Relaxed structures: P63/mmc Ti2AlN(0001) on R-3m Ba3V2O8(0001)

4 cells of Ti2AlN(0001) on 1 of Ba3V2O8(0001), with [2-1-10] along [1-210]; the film is strained by −3.4% and −3.4% in the plane and +2.0% along its normal. The learned potential PET-MAD placed the film on the substrate, for up to three pairs of terminations. DFT then relaxed up to 6 Å on each side of the interface, with the rest of the substrate held and the rest of the film rigid, and the same atoms of each slab alone.

The strained slab of P63/mmc Ti2AlN(0001) alone (8 Al, 8 N and 16 Ti atoms), relaxed in r2SCAN+rVV10:
32
Lattice="5.7508 0 0 -2.8754 4.9803 0 0 0 25.6" pbc="T T F"
Ti 1.379 0.735 7.038
Ti 4.255 0.735 7.038
Ti -0.058 3.226 7.038
Ti 2.817 3.226 7.038
N 1.378 2.396 8.211
N 4.254 2.396 8.211
N -0.059 4.886 8.211
N 2.816 4.886 8.211
Ti -0.06 1.567 9.407
Ti 2.815 1.567 9.407
Ti -1.498 4.057 9.407
Ti 1.378 4.057 9.407
Al 1.377 0.738 11.679
Al 4.252 0.738 11.679
Al -0.061 3.228 11.679
Al 2.815 3.228 11.679
Ti -0.062 1.568 13.917
Ti 2.814 1.568 13.917
Ti -1.499 4.058 13.917
Ti 1.376 4.058 13.917
N 1.376 2.399 15.114
N 4.252 2.399 15.114
N -0.061 4.889 15.114
N 2.814 4.889 15.114
Ti 1.377 0.737 16.312
Ti 4.253 0.737 16.312
Ti -0.06 3.227 16.312
Ti 2.815 3.227 16.312
Al -0.061 1.564 18.564
Al 2.815 1.564 18.564
Al -1.498 4.054 18.564
Al 1.377 4.054 18.564
